Relaxed surfaces of ZnGa3Ni4 (Im-3m)

Miller indices refer to the conventional cell with roughly a = 5.7 Å. A slab's termination, or an adsorbate's site, needn't be the most stable one. Unless it was free, the lattice is the bulk crystal's, which may come from another functional.

A (110) slab (9 Ga, 12 Ni and 3 Zn atoms), relaxed in r2SCAN with the first 12 atoms held:
24
Lattice="4.9725 0 0 -1.6575 4.6881 0 0 0 24.13" pbc="T T F"
Ga 3.296 1.186 5.623
Ga 0.019 3.502 5.623
Ni 0.812 1.148 5.836
Ni 2.503 3.54 5.836
Ga 0 0 7.775
Ni 2.486 0 7.796
Ni -0.829 2.344 7.796
Zn 1.657 2.344 7.773
Ni 0.829 1.172 9.8
Ga 3.315 1.172 9.8
Ga 0 3.516 9.8
Ni 2.486 3.516 9.8
Zn 0 0 11.835
Ni 2.486 0 11.837
Ni -0.829 2.344 11.837
Ga 1.657 2.344 11.819
Ga 3.344 1.152 13.843
Ga -0.029 3.536 13.843
Ni 0.852 1.205 13.853
Ni 2.463 3.483 13.853
Ni 2.486 0 15.745
Ni -0.829 2.344 15.745
Zn 1.657 2.344 16.028
Ga 0 0 16.055

A (110) slab with H added as an adsorbate (27 Ga, 1 H, 36 Ni and 9 Zn atoms), relaxed in r2SCAN with the first 36 atoms held:
73
Lattice="-6.63 4.6881 0 -1.6575 -9.3762 0 0 0 24.13" pbc="T T F"
Ga -1.638 -5.874 5.623
Ga -4.992 -3.502 5.623
Ga -3.296 -1.186 5.623
Ga -6.649 1.186 5.623
Ga -1.677 1.186 5.623
Ga -4.953 3.502 5.623
Ni -4.127 -5.836 5.836
Ni -7.476 -3.54 5.836
Ni -2.503 -3.54 5.836
Ni -5.784 -1.148 5.836
Ni -0.812 -1.148 5.836
Ni -4.161 1.148 5.836
Ni -2.486 -7.032 7.796
Ni -5.801 -4.688 7.796
Ga -3.315 -4.688 7.775
Ni -0.829 -4.688 7.796
Zn -6.63 -2.344 7.773
Ni -4.144 -2.344 7.796
Zn -1.657 -2.344 7.773
Ga -4.972 0 7.775
Ni -2.486 0 7.796
Ga 0 0 7.775
Ni -5.801 2.344 7.796
Zn -3.315 2.344 7.773
Ni -4.144 -5.86 9.8
Ga -1.657 -5.86 9.8
Ni -7.459 -3.516 9.8
Ga -4.972 -3.516 9.8
Ni -2.486 -3.516 9.8
Ni -5.801 -1.172 9.8
Ga -3.315 -1.172 9.8
Ni -0.829 -1.172 9.8
Ga -6.63 1.172 9.8
Ni -4.144 1.172 9.8
Ga -1.657 1.172 9.8
Ga -4.972 3.516 9.8
Zn -1.66 -9.37 11.839
Ga -4.981 -7.02 11.83
Ni -2.505 -7.037 11.829
Ni -5.804 -4.683 11.842
Zn -3.32 -4.685 11.838
Ni -0.831 -4.669 11.829
Ga -6.64 -2.337 11.818
Ni -4.15 -2.343 11.842
Ga -1.672 -2.34 11.83
Zn -4.979 0 11.839
Ni -2.488 0.018 11.844
Ni -5.819 2.34 11.844
Ga -1.691 -5.836 13.801
Ga -4.965 -3.521 13.845
Ni -0.864 -1.19 13.848
Ga -3.346 -1.134 13.839
Ni -4.138 1.211 13.848
Ga -5.019 3.533 13.839
Ga -3.289 -8.196 13.878
Ni -4.168 -5.872 13.884
Ni -7.444 -3.472 13.862
Ni -2.483 -3.489 13.884
Ni -5.838 -1.201 13.862
Ga -6.629 1.145 13.878
Ni -5.858 -4.696 15.745
Ni -4.155 -2.288 15.745
Ni -2.471 -6.921 15.797
Ni -0.929 -4.74 15.797
Ni -2.502 0.015 15.755
Ni -5.82 2.354 15.755
Ga -3.423 -4.612 16.033
Zn -6.596 -2.368 16.038
Zn -1.672 -2.33 16.028
Zn -3.333 2.353 16.028
Ga -4.997 0.028 16.05
Ga -0.035 0.014 16.05
H -1.413 -6.033 16.758

A (110) slab with H added as an adsorbate (27 Ga, 1 H, 36 Ni and 9 Zn atoms), relaxed in r2SCAN with the first 36 atoms held:
73
Lattice="-6.63 4.6881 0 -1.6575 -9.3762 0 0 0 24.13" pbc="T T F"
Ga -3.315 -4.688 5.573
Zn -6.63 -2.344 5.605
Zn -1.657 -2.344 5.605
Ga -4.972 0 5.573
Ga 0 0 5.573
Zn -3.315 2.344 5.605
Ni -2.486 -7.032 5.886
Ni -5.801 -4.688 5.886
Ni -0.829 -4.688 5.886
Ni -4.144 -2.344 5.886
Ni -2.486 0 5.886
Ni -5.801 2.344 5.886
Ni -4.164 -5.888 7.776
Ga -1.683 -5.842 7.79
Ni -7.439 -3.488 7.776
Ga -4.947 -3.534 7.79
Ni -2.466 -3.488 7.776
Ni -5.821 -1.2 7.776
Ga -3.341 -1.154 7.79
Ni -0.849 -1.2 7.776
Ga -6.604 1.154 7.79
Ni -4.124 1.2 7.776
Ga -1.632 1.154 7.79
Ga -4.998 3.534 7.79
Ni -2.486 -7.032 9.8
Ni -5.801 -4.688 9.8
Zn -3.315 -4.688 9.8
Ni -0.829 -4.688 9.8
Ga -6.63 -2.344 9.8
Ni -4.144 -2.344 9.8
Ga -1.657 -2.344 9.8
Zn -4.972 0 9.8
Ni -2.486 0 9.8
Zn 0 0 9.8
Ni -5.801 2.344 9.8
Ga -3.315 2.344 9.8
Ga -3.3 -8.212 11.828
Ga -6.626 -5.86 11.827
Ni -4.148 -5.881 11.841
Ga -1.655 -5.862 11.821
Ni -7.445 -3.515 11.848
Ga -4.959 -3.525 11.825
Ni -2.468 -3.505 11.841
Ni -5.798 -1.185 11.848
Ga -3.314 -1.175 11.827
Ni -0.83 -1.193 11.847
Ga -6.618 1.16 11.828
Ni -4.124 1.18 11.847
Ni -2.465 -7.036 13.845
Ga -3.302 -4.698 13.832
Ni -7.448 -0.018 13.845
Ni -2.472 -0.011 13.831
Ni -5.786 2.335 13.831
Zn -4.947 -7.03 13.892
Ni -5.785 -4.699 13.852
Zn -6.611 -2.358 13.861
Ni -4.128 -2.355 13.852
Zn -1.651 -2.369 13.892
Ga -4.951 0.003 13.857
Ga -6.625 4.667 13.857
Ni -4.08 -5.775 15.847
Ni -7.491 -3.584 15.8
Ni -2.545 -3.605 15.847
Ni -0.803 -1.163 15.807
Ni -5.748 -1.119 15.8
Ni -4.143 1.145 15.807
Ga -1.548 -5.938 15.958
Ga -5.051 -3.46 15.964
Ga -3.272 -1.192 16.021
Ga -6.64 1.191 16.012
Ga -1.678 1.176 16.012
Ga -4.939 3.482 16.021
H -3.108 -4.834 16.81

A (110) slab with H added as an adsorbate (27 Ga, 1 H, 36 Ni and 9 Zn atoms), relaxed in r2SCAN with the first 36 atoms held:
73
Lattice="-6.63 4.6881 0 -1.6575 -9.3762 0 0 0 24.13" pbc="T T F"
Ga -1.638 -5.874 5.623
Ga -4.992 -3.502 5.623
Ga -3.296 -1.186 5.623
Ga -6.649 1.186 5.623
Ga -1.677 1.186 5.623
Ga -4.953 3.502 5.623
Ni -4.127 -5.836 5.836
Ni -7.476 -3.54 5.836
Ni -2.503 -3.54 5.836
Ni -5.784 -1.148 5.836
Ni -0.812 -1.148 5.836
Ni -4.161 1.148 5.836
Ni -2.486 -7.032 7.796
Ni -5.801 -4.688 7.796
Ga -3.315 -4.688 7.775
Ni -0.829 -4.688 7.796
Zn -6.63 -2.344 7.773
Ni -4.144 -2.344 7.796
Zn -1.657 -2.344 7.773
Ga -4.972 0 7.775
Ni -2.486 0 7.796
Ga 0 0 7.775
Ni -5.801 2.344 7.796
Zn -3.315 2.344 7.773
Ni -4.144 -5.86 9.8
Ga -1.657 -5.86 9.8
Ni -7.459 -3.516 9.8
Ga -4.972 -3.516 9.8
Ni -2.486 -3.516 9.8
Ni -5.801 -1.172 9.8
Ga -3.315 -1.172 9.8
Ni -0.829 -1.172 9.8
Ga -6.63 1.172 9.8
Ni -4.144 1.172 9.8
Ga -1.657 1.172 9.8
Ga -4.972 3.516 9.8
Zn -1.656 -9.372 11.843
Ga -4.97 -7.03 11.829
Ni -2.486 -7.032 11.825
Ni -5.801 -4.688 11.846
Zn -3.316 -4.692 11.843
Ni -0.831 -4.692 11.841
Ga -6.632 -2.346 11.829
Ni -4.146 -2.347 11.832
Ga -1.657 -2.344 11.823
Zn -4.972 0 11.842
Ni -2.484 0.004 11.841
Ni -5.799 2.347 11.832
Ga -3.287 -8.219 13.848
Ga -1.686 -5.845 13.848
Ga -4.943 -3.53 13.84
Ga -3.352 -1.162 13.839
Ga -6.592 1.162 13.839
Ga -5.002 3.53 13.84
Ni -4.156 -5.897 13.886
Ni -7.446 -3.48 13.886
Ni -2.455 -3.488 13.861
Ni -5.831 -1.203 13.868
Ni -0.86 -1.2 13.861
Ni -4.114 1.203 13.868
Ni -5.801 -4.688 15.738
Ni -7.445 0.024 15.732
Ni -2.5 -0.024 15.732
Ni -2.486 -7.032 15.821
Ni -4.148 -2.343 15.762
Ni -5.797 2.343 15.762
Ga -3.324 -4.675 16.04
Zn -6.628 -2.343 16.04
Zn -1.657 -2.344 16.041
Zn -3.317 2.343 16.04
Ga -6.621 4.675 16.04
Ga -4.972 0 16.069
H -2.486 -7.032 17.294

A (110) slab with CH3 added as an adsorbate (1 C, 27 Ga, 3 H, 36 Ni and 9 Zn atoms), relaxed in r2SCAN with the first 36 atoms held:
76
Lattice="-6.63 4.6881 0 -1.6575 -9.3762 0 0 0 24.13" pbc="T T F"
Ga -1.638 -5.874 5.623
Ga -4.992 -3.502 5.623
Ga -3.296 -1.186 5.623
Ga -6.649 1.186 5.623
Ga -1.677 1.186 5.623
Ga -4.953 3.502 5.623
Ni -4.127 -5.836 5.836
Ni -7.476 -3.54 5.836
Ni -2.503 -3.54 5.836
Ni -5.784 -1.148 5.836
Ni -0.812 -1.148 5.836
Ni -4.161 1.148 5.836
Ni -2.486 -7.032 7.796
Ni -5.801 -4.688 7.796
Ga -3.315 -4.688 7.775
Ni -0.829 -4.688 7.796
Zn -6.63 -2.344 7.773
Ni -4.144 -2.344 7.796
Zn -1.657 -2.344 7.773
Ga -4.972 0 7.775
Ni -2.486 0 7.796
Ga 0 0 7.775
Ni -5.801 2.344 7.796
Zn -3.315 2.344 7.773
Ni -4.144 -5.86 9.8
Ga -1.657 -5.86 9.8
Ni -7.459 -3.516 9.8
Ga -4.972 -3.516 9.8
Ni -2.486 -3.516 9.8
Ni -5.801 -1.172 9.8
Ga -3.315 -1.172 9.8
Ni -0.829 -1.172 9.8
Ga -6.63 1.172 9.8
Ni -4.144 1.172 9.8
Ga -1.657 1.172 9.8
Ga -4.972 3.516 9.8
Ga -4.968 -7.026 11.825
Ni -2.488 -7.045 11.847
Zn -8.272 -4.692 11.834
Ni -5.786 -4.688 11.831
Zn -3.301 -4.698 11.843
Ni -4.139 -2.359 11.831
Ga -1.661 -2.351 11.825
Ga -6.629 -2.344 11.819
Ni -7.447 0.006 11.847
Zn -4.964 -0.014 11.834
Ni -2.465 0.022 11.846
Ni -5.815 2.316 11.846
Ga -1.664 -5.855 13.842
Ga -4.944 -3.536 13.839
Ni -0.843 -1.204 13.834
Ga -3.319 -1.144 13.814
Ni -4.119 1.196 13.834
Ga -5 3.51 13.814
Ga -3.26 -8.195 13.908
Ni -4.147 -5.897 13.888
Ni -7.42 -3.496 13.859
Ni -2.452 -3.501 13.887
Ni -5.808 -1.216 13.859
Ga -6.62 1.116 13.908
Ni -5.871 -4.728 15.726
Ni -4.13 -2.265 15.726
Ni -2.489 -0.008 15.749
Ni -5.794 2.35 15.748
Ni -2.463 -6.9 15.873
Ni -0.947 -4.755 15.873
Ga -3.454 -4.59 15.97
Zn -6.58 -2.379 15.987
Zn -1.651 -2.331 16.017
Ga -4.969 0.036 16.018
Ga -0.032 -0.016 16.017
Zn -3.325 2.333 16.018
C -1.273 -6.134 17.56
H -2.222 -6.543 17.942
H -1.206 -5.103 17.942
H -7.112 -2.005 18.079

A (110) slab with CH3 added as an adsorbate (1 C, 27 Ga, 3 H, 36 Ni and 9 Zn atoms), relaxed in r2SCAN with the first 36 atoms held:
76
Lattice="-6.63 4.6881 0 -1.6575 -9.3762 0 0 0 24.13" pbc="T T F"
Ga -1.638 -5.874 5.623
Ga -4.992 -3.502 5.623
Ga -3.296 -1.186 5.623
Ga -6.649 1.186 5.623
Ga -1.677 1.186 5.623
Ga -4.953 3.502 5.623
Ni -4.127 -5.836 5.836
Ni -7.476 -3.54 5.836
Ni -2.503 -3.54 5.836
Ni -5.784 -1.148 5.836
Ni -0.812 -1.148 5.836
Ni -4.161 1.148 5.836
Ni -2.486 -7.032 7.796
Ni -5.801 -4.688 7.796
Ga -3.315 -4.688 7.775
Ni -0.829 -4.688 7.796
Zn -6.63 -2.344 7.773
Ni -4.144 -2.344 7.796
Zn -1.657 -2.344 7.773
Ga -4.972 0 7.775
Ni -2.486 0 7.796
Ga 0 0 7.775
Ni -5.801 2.344 7.796
Zn -3.315 2.344 7.773
Ni -4.144 -5.86 9.8
Ga -1.657 -5.86 9.8
Ni -7.459 -3.516 9.8
Ga -4.972 -3.516 9.8
Ni -2.486 -3.516 9.8
Ni -5.801 -1.172 9.8
Ga -3.315 -1.172 9.8
Ni -0.829 -1.172 9.8
Ga -6.63 1.172 9.8
Ni -4.144 1.172 9.8
Ga -1.657 1.172 9.8
Ga -4.972 3.516 9.8
Ga -4.969 -7.025 11.826
Ni -2.487 -7.043 11.849
Zn -8.276 -4.689 11.834
Ni -5.793 -4.687 11.831
Zn -3.305 -4.695 11.835
Ni -4.142 -2.352 11.831
Ga -6.634 -2.341 11.825
Ga -1.663 -2.35 11.826
Ni -7.448 0.004 11.849
Zn -4.968 -0.01 11.834
Ni -2.469 0.021 11.846
Ni -5.816 2.321 11.846
Ga -1.679 -5.845 13.843
Ga -4.961 -3.524 13.826
Ni -0.843 -1.201 13.835
Ga -3.327 -1.142 13.82
Ni -4.121 1.195 13.835
Ga -5.005 3.517 13.82
Ga -3.273 -8.197 13.901
Ni -4.157 -5.875 13.875
Ni -7.446 -3.493 13.875
Ni -2.476 -3.498 13.875
Ni -5.819 -1.192 13.875
Ga -6.623 1.13 13.901
Ni -5.807 -4.749 15.728
Ni -4.088 -2.319 15.728
Ni -2.473 -0.026 15.752
Ni -5.772 2.34 15.752
Ni -2.4 -6.982 15.852
Ni -0.847 -4.786 15.852
Ga -3.381 -4.642 15.989
Zn -6.517 -2.424 15.956
Zn -1.617 -2.346 15.997
Ga -4.944 0.003 16.046
Zn -3.3 2.307 15.997
Ga -6.624 4.66 16.046
C -2.037 -5.592 17.556
H -2.084 -6.646 17.877
H -1.058 -5.195 17.877
H -2.782 -5.065 18.161

A (110) slab with CH3 added as an adsorbate (1 C, 27 Ga, 3 H, 36 Ni and 9 Zn atoms), relaxed in r2SCAN with the first 36 atoms held:
76
Lattice="-6.63 4.6881 0 -1.6575 -9.3762 0 0 0 24.13" pbc="T T F"
Ga -1.638 -5.874 5.623
Ga -4.992 -3.502 5.623
Ga -3.296 -1.186 5.623
Ga -6.649 1.186 5.623
Ga -1.677 1.186 5.623
Ga -4.953 3.502 5.623
Ni -4.127 -5.836 5.836
Ni -7.476 -3.54 5.836
Ni -2.503 -3.54 5.836
Ni -5.784 -1.148 5.836
Ni -0.812 -1.148 5.836
Ni -4.161 1.148 5.836
Ni -2.486 -7.032 7.796
Ni -5.801 -4.688 7.796
Ga -3.315 -4.688 7.775
Ni -0.829 -4.688 7.796
Zn -6.63 -2.344 7.773
Ni -4.144 -2.344 7.796
Zn -1.657 -2.344 7.773
Ga -4.972 0 7.775
Ni -2.486 0 7.796
Ga 0 0 7.775
Ni -5.801 2.344 7.796
Zn -3.315 2.344 7.773
Ni -4.144 -5.86 9.8
Ga -1.657 -5.86 9.8
Ni -7.459 -3.516 9.8
Ga -4.972 -3.516 9.8
Ni -2.486 -3.516 9.8
Ni -5.801 -1.172 9.8
Ga -3.315 -1.172 9.8
Ni -0.829 -1.172 9.8
Ga -6.63 1.172 9.8
Ni -4.144 1.172 9.8
Ga -1.657 1.172 9.8
Ga -4.972 3.516 9.8
Ni -2.491 -7.036 11.825
Zn -3.314 -4.688 11.833
Ga -6.63 -2.345 11.816
Ni -4.141 -2.341 11.826
Ga -1.653 -2.342 11.827
Zn -4.971 0.006 11.841
Ni -2.486 0.001 11.836
Zn -0.001 -0.006 11.843
Ni -5.802 2.344 11.848
Ga -3.32 2.342 11.828
Ni -5.81 -4.702 11.853
Ni -7.448 0.015 11.852
Ga -3.282 -8.215 13.834
Ga -1.69 -5.854 13.826
Ga -4.933 -3.527 13.831
Ni -5.833 -1.201 13.848
Ga -3.342 -1.165 13.829
Ni -4.17 -5.885 13.855
Ni -7.42 -3.493 13.852
Ni -2.452 -3.495 13.856
Ni -0.843 -1.208 13.88
Ga -6.587 1.175 13.895
Ni -4.124 1.203 13.882
Ga -5.009 3.508 13.895
Ni -5.772 -4.656 15.732
Ni -0.848 -4.734 15.73
Ni -2.484 -0.008 15.727
Ni -2.474 -7.016 15.754
Ni -4.136 -2.36 15.756
Ga -1.668 -9.34 15.999
Zn -4.94 -7.034 16.006
Zn -1.671 -2.352 16.004
Zn -6.621 -2.35 16.041
Ga -4.958 -0.044 16
Ni -5.792 2.336 15.982
Ga -3.31 -4.69 16.074
C -5.825 2.331 17.972
H -6.85 2.315 18.348
H -5.315 1.459 18.38
H -5.334 3.226 18.352
